Relaxed point defects in Cd2Sn2SbAs3 (C2)

Each is one defect in a periodic cell, named by the atoms that it adds and removes. Nearby atoms may have rearranged, and its site needn't be the most stable one. Unless it was free, the lattice is the bulk crystal's, which may come from another functional.

One interstitial Sb atom (As18Cd12Sb7Sn12, charge -2, atomic moments summing to 0.5 μB), relaxed in r2SCAN+rVV10:
49
Lattice="4.025 -9.3013 5.5747 4.025 9.3013 5.5747 -5.5963 0 11.1532" pbc="T T T"
As 1.38 -1.666 4.236
Cd -0.649 -0.051 4.772
Sb 3.852 7.564 5.349
Cd 2.361 -2.994 6.329
Cd 1.516 2.979 6.408
As 0.464 -4.756 6.862
As -0.335 1.304 7.077
Sn 4.712 0.135 7.558
Sn 4.566 -6.393 7.735
Sn 4.656 6.234 7.689
As 2.596 4.662 8.226
As 2.555 -7.945 8.279
As 2.592 -1.24 8.27
Sn 0.583 -6.398 8.93
Sn 0.526 6.087 8.95
Sn 0.551 0.105 9.259
As -1.359 -1.666 9.68
As 5.266 1.598 9.698
As 4.888 -4.884 9.845
Cd -3.567 -0.252 9.998
Cd 3.227 -2.849 10.218
Cd 3.366 3.332 10.365
Sb 1.157 -4.622 10.986
Sb 1.256 7.651 11.19
Sb 1.082 2.029 11.435
Cd 5.801 -0.035 11.745
Cd -1.66 2.83 11.742
Cd -0.982 -3.077 11.905
As 3.804 -1.605 12.517
As -3.381 1.046 12.458
Sb -1.171 5.317 12.909
Sn 1.813 -6.24 13.14
Sn 2.478 6.028 13.174
Sn 1.882 0.036 13.271
As 0.979 3.998 13.628
As -0.26 -7.713 13.816
As -0.176 -1.486 13.871
Sn -2.284 -0.083 14.556
Sn -2.26 -6.246 14.674
As 2.475 -4.71 15.167
As 2.71 1.311 15.407
Sn -2.17 4.958 15.432
Cd 0.813 -2.681 16.003
Cd 0.825 3.104 16.101
Sb -1.672 1.821 16.555
Sb -1.172 -4.65 16.703
Cd 2.975 -0.207 17.596
As 1.083 4.637 18.243
As 0.974 -1.654 18.454

One interstitial Sn atom (As18Cd12Sb6Sn13, charge +4), loosely relaxed in r2SCAN+rVV10:
49
Lattice="4.025 -9.3013 5.5747 4.025 9.3013 5.5747 -5.5963 0 11.1532" pbc="T T T"
As 1.489 4.508 4.058
As 1.233 -1.833 4.177
Cd -0.613 -0.065 4.786
Sb 3.735 1.274 5.667
Sb 4.104 7.902 5.709
Cd 1.865 -3.13 6.406
Cd 1.674 3.119 6.414
As -0.165 1.361 6.982
Sn 4.467 -6.35 7.623
Sn 4.669 6.005 7.672
Sn 4.816 -0.171 7.855
As 2.664 -1.567 8.349
As 2.594 4.595 8.325
As 2.527 -7.818 8.435
Sn 0.452 -6.347 9.025
Sn 0.573 -0.112 9.024
Sn 0.58 6.109 8.954
As -1.374 -1.715 9.716
As 5.36 1.513 9.746
Cd -3.315 -0.039 10.197
Cd 3.348 3.115 10.336
Cd 3.335 -3.011 10.434
Sb 1.27 -4.707 11.108
Sb 1.183 7.751 11.108
Sb 1.221 1.522 11.177
Cd -0.779 3.337 11.688
Cd -0.917 -3.163 11.879
Cd 5.853 0.092 11.908
As 3.963 4.47 12.529
As 3.952 -1.598 12.558
As -3.012 1.36 12.63
Sn 1.908 -6.356 13.249
Sn 2.101 6.136 13.175
Sn 1.848 -0.178 13.275
As -0.171 -7.747 13.93
As -0.174 -1.69 13.918
As -0.157 4.839 13.907
Sn -2 2.968 14.53
Sn -2.247 -6.318 14.569
Sn -2.344 -0.42 14.581
Sn -2.195 6.392 14.621
As 2.55 -4.672 15.148
As 2.462 1.405 15.28
Cd 0.621 -3.101 15.982
Cd 0.619 3.119 15.997
Sb -1.577 -4.627 16.675
Cd 3.119 0.096 17.483
As 1.176 -1.583 18.081
As 1.111 4.524 18.125

As in place of one Cd atom (As19Cd11Sb6Sn12, charge +3), relaxed in r2SCAN+rVV10:
48
Lattice="4.025 -9.3013 5.5747 4.025 9.3013 5.5747 -5.5963 0 11.1532" pbc="T T T"
As 1.359 4.619 4.135
As 1.228 -1.59 4.197
As -0.684 -0.049 4.847
Sb 3.983 -4.726 5.601
Cd 1.923 3.123 6.211
Cd 1.84 -3.108 6.359
As -0.068 1.384 6.885
Sn 4.771 -0.138 7.742
Sn 4.563 6.029 7.701
Sn 4.745 -6.327 7.777
As 2.706 -1.635 8.332
As 2.558 4.508 8.382
As 2.675 -7.91 8.455
Sn 0.555 6.072 8.92
Sn 0.611 -0.238 8.96
Sn 0.518 -6.402 9.071
As -1.443 -1.654 9.724
As -1.444 4.544 9.693
As 5.39 1.443 9.763
Cd 3.386 -3.091 10.405
Cd -3.396 0 10.424
Cd 3.381 3.033 10.414
Sb 1.209 -4.673 11.131
Sb 1.183 1.475 11.1
Sb 1.245 7.729 11.167
Cd -0.974 -3.111 11.901
Cd 5.872 -0.079 11.902
Cd -0.924 3.113 11.863
As 3.851 -1.624 12.565
As -2.887 1.479 12.572
As 3.986 4.457 12.572
Sn 1.864 -6.34 13.249
Sn 1.778 -0.171 13.292
Sn 2.022 6.014 13.343
As -0.132 4.633 13.856
As -0.152 -7.82 13.968
As -0.275 -1.669 13.982
Sn -2.232 -6.351 14.581
Sn -2.244 -0.05 14.6
Sn -2.186 6.089 14.553
As 2.469 1.461 15.262
Cd 0.587 -3.147 16.008
Cd 0.596 3.224 15.965
Sb -1.548 7.72 16.721
Sb -1.495 1.534 16.757
Cd 3.059 0.128 17.454
As 1.195 -1.648 18.124
As 1.071 4.597 18.223

Cd in place of one As atom (As17Cd13Sb6Sn12, charge -3), relaxed in r2SCAN+rVV10:
48
Lattice="4.025 -9.3013 5.5747 4.025 9.3013 5.5747 -5.5963 0 11.1532" pbc="T T T"
As 1.358 -1.577 4.204
Cd -0.589 0.162 4.893
Sb 3.664 1.524 5.72
Cd 1.313 3.587 6.109
Cd 2.046 -3.064 6.359
As -0.206 1.618 7.071
Sn 4.791 -0.304 7.666
Sn 4.643 -6.447 7.765
Sn 4.619 6.11 7.801
As 2.537 -7.97 8.251
As 2.583 4.558 8.328
Sn 0.898 -0.445 8.543
As 3.261 -2.224 8.612
Sn 0.583 -6.322 8.861
Sn 0.592 6.078 9.112
Cd 5.112 -4.262 9.33
As -1.323 -1.57 9.63
As 5.283 1.456 9.594
Cd -3.301 0.014 10.368
Cd 3.252 3.036 10.412
Sb 1.162 1.248 10.921
Cd 3.257 -3.383 11.118
Sb 0.866 -4.709 11.151
Sb 1.368 7.693 11.234
Cd 5.92 -0.064 11.666
Cd -0.832 3.062 11.803
Cd -1.159 -2.909 11.889
As -2.864 1.471 12.532
As 3.991 4.607 12.458
As 3.946 -1.531 12.773
Sn 1.773 -6.266 13.288
Sn 1.83 -0.076 13.289
Sn 1.966 6.01 13.385
As -0.211 -7.82 13.93
As -0.118 4.549 13.894
As -0.184 -1.615 13.996
Sn -2.119 6.163 14.41
Sn -2.296 -6.34 14.476
Sn -2.224 -0.067 14.57
As 2.468 1.633 15.199
As 2.518 -4.69 15.301
Cd 0.556 -3.082 16.103
Cd 0.306 3.039 16.056
Sb -1.557 -4.851 16.673
Sb -1.43 7.715 16.676
Cd 3.321 0.222 17.242
As 1.418 -1.435 17.993
As 1.005 4.602 18.113

Sn in place of one Cd atom (As36Cd23Sb12Sn25, charge +2), relaxed in r2SCAN+rVV10:
96
Lattice="1.2269 9.3013 11.1513 -1.2269 9.3013 -11.1513 -13.6463 6.2009 0.0037" pbc="T T T"
As -2.619 10.771 -8.371
As -9.485 13.862 -8.358
Sn -4.74 12.265 -7.696
Sn -11.487 15.428 -7.725
As -6.767 10.757 -7.018
As -13.539 13.856 -6.977
Sn -1.915 9.268 -6.302
Cd -8.715 12.423 -6.291
Sb -4.112 7.666 -5.556
Sb -10.862 10.797 -5.591
Sb -4.024 13.928 -5.589
Sb -10.808 17.007 -5.545
Cd -12.955 18.633 -4.887
Cd -6.262 9.377 -4.824
Cd -13.019 12.361 -4.777
Cd -6.206 15.521 -4.839
As -1.306 10.756 -4.162
As -1.338 4.526 -4.14
As -8.162 7.662 -4.146
As -8.149 13.864 -4.132
Sn -3.33 6.037 -3.369
Sn -10.196 9.176 -3.416
Sn -3.426 12.266 -3.447
Sn -10.177 15.359 -3.386
As -5.439 10.764 -2.76
As -12.222 13.842 -2.765
As -5.431 16.977 -2.787
As -12.263 20.066 -2.786
Sn -7.498 6.068 -2.158
Sn -0.673 15.361 -2.192
Sn -7.491 18.467 -2.164
Sn -0.657 2.937 -2.146
Sn -0.643 9.098 -2.149
Sn -7.501 12.271 -2.144
As -2.682 13.83 -1.464
As -2.705 7.664 -1.413
As -9.521 10.754 -1.425
As -9.523 16.979 -1.419
Cd -4.666 15.475 -0.77
Cd -4.678 3.114 -0.745
Cd -11.476 6.207 -0.75
Cd -4.674 9.302 -0.702
Cd -11.49 12.372 -0.691
Cd -11.486 18.624 -0.721
Sb -0.031 4.572 0.025
Sb -6.819 7.675 0.014
Sb -0.004 10.805 -0.034
Sb -6.827 13.908 0.006
Sb -6.84 20.116 -0.013
Sb -13.644 23.205 -0.027
Cd -8.956 9.315 0.736
Cd -2.177 12.384 0.711
Cd -8.995 15.509 0.729
Cd -2.183 18.548 0.705
Cd -9.006 21.715 0.72
Cd -2.181 6.194 0.754
As -4.136 4.535 1.439
As -10.932 7.662 1.418
As -4.134 10.765 1.446
As -10.953 13.868 1.429
As -4.165 16.96 1.401
As -10.969 20.092 1.457
Sn -12.995 15.361 2.136
Sn -6.201 18.464 2.138
Sn -13.044 21.553 2.128
Sn -6.176 6.045 2.182
Sn -12.921 9.179 2.187
Sn -6.162 12.275 2.162
As -1.405 7.681 2.777
As -8.215 10.784 2.793
As -1.416 13.846 2.786
As -8.243 16.973 2.786
Sn -3.473 15.348 3.345
Sn -3.463 9.161 3.419
Sn -10.263 12.287 3.41
Sn -10.307 18.455 3.412
As -5.494 7.659 4.143
As -12.308 10.8 4.15
As -12.335 16.956 4.126
As -5.494 13.882 4.153
Cd -0.632 6.237 4.835
Cd -7.433 9.326 4.839
Cd -0.653 12.374 4.844
Cd -7.47 15.515 4.84
Sb -2.81 10.789 5.587
Sb -9.622 13.907 5.581
Cd -4.966 12.399 6.3
Cd -11.793 15.506 6.294
As -0.113 7.676 7.004
As -6.927 10.767 7.011
Sn -8.971 12.253 7.726
Sn -2.147 9.164 7.753
As -4.206 13.892 8.338
As -11.018 16.969 8.351
As -1.479 10.77 9.741
As -8.3 13.859 9.705

Cd in place of one Sn atom (As36Cd25Sb12Sn23, charge -2), relaxed in r2SCAN+rVV10:
96
Lattice="1.2269 9.3013 11.1513 -1.2269 9.3013 -11.1513 -13.6463 6.2009 0.0037" pbc="T T T"
As -2.651 10.774 -8.386
As -9.418 13.841 -8.345
Sn -11.484 15.367 -7.823
Sn -4.678 12.191 -7.744
As -6.754 10.751 -6.993
As -13.53 13.895 -7.014
Cd -1.9 9.335 -6.365
Cd -8.706 12.387 -6.281
Sb -4.015 7.683 -5.575
Sb -4.022 13.889 -5.613
Sb -10.894 16.991 -5.611
Sb -10.869 10.784 -5.547
Cd -13.032 12.43 -4.855
Cd -6.177 15.489 -4.861
Cd -13.015 18.694 -4.868
Cd -6.175 9.298 -4.843
As -1.336 4.554 -4.181
As -1.31 10.78 -4.178
As -8.143 7.672 -4.124
As -8.156 13.867 -4.136
Sn -3.367 6.041 -3.424
Sn -10.201 9.148 -3.384
Sn -3.352 12.273 -3.443
Sn -10.2 15.378 -3.445
As -5.42 10.792 -2.797
As -12.234 13.877 -2.789
As -5.424 16.974 -2.803
As -12.233 20.079 -2.753
Sn -7.472 6.055 -2.153
Sn -0.66 9.167 -2.201
Sn -7.511 12.245 -2.162
Sn -0.653 15.382 -2.151
Sn -7.489 18.458 -2.161
Sn -0.648 3.027 -2.141
As -2.701 7.679 -1.464
As -9.533 10.753 -1.404
As -2.689 13.864 -1.445
As -9.524 16.958 -1.437
Cd -4.682 15.478 -0.755
Cd -4.628 3.099 -0.7
Cd -11.434 6.228 -0.707
Cd -4.649 9.322 -0.745
Cd -11.563 12.366 -0.724
Cd -11.486 18.599 -0.705
Sb -6.782 7.692 0.001
Sb -0.007 10.777 -0.009
Sb -6.837 13.879 0.001
Sb -0.002 17.038 -0.004
Sb -6.808 20.086 0.001
Sb -13.619 10.727 0.062
Cd -2.094 6.172 0.653
Cd -2.165 12.4 0.718
Cd -9.014 15.483 0.728
Cd -8.97 21.697 0.74
Cd -8.999 9.229 0.75
Cd -2.203 18.6 0.785
As -10.966 7.649 1.428
As -4.136 10.768 1.439
As -10.956 13.833 1.443
As -4.168 16.923 1.417
As -4.087 4.559 1.457
As -10.955 20.07 1.452
Sn -6.142 6.026 2.149
Cd -12.979 9.123 2.22
Sn -6.19 12.247 2.175
Sn -12.994 15.332 2.155
Sn -6.175 18.451 2.173
Sn -12.987 21.6 2.164
As -1.413 7.641 2.771
As -8.258 10.777 2.784
As -1.397 13.883 2.764
As -8.241 16.962 2.784
Sn -3.464 9.137 3.401
Sn -3.466 15.359 3.412
Sn -10.296 18.461 3.43
Sn -10.325 12.26 3.479
As -5.51 7.654 4.131
As -12.328 10.787 4.141
As -5.495 13.856 4.148
As -12.331 16.949 4.138
Cd -0.599 6.198 4.848
Cd -7.497 9.284 4.826
Cd -0.652 12.402 4.819
Cd -7.444 15.522 4.856
Sb -2.801 10.778 5.564
Sb -9.595 13.925 5.594
Cd -4.962 12.387 6.311
Cd -11.79 15.503 6.323
As -0.123 7.669 7.017
As -6.932 10.741 6.996
Sn -8.952 12.262 7.739
Sn -2.133 9.186 7.762
As -4.193 13.846 8.378
As -11.041 16.972 8.377
As -1.436 10.77 9.732
As -8.277 13.85 9.721
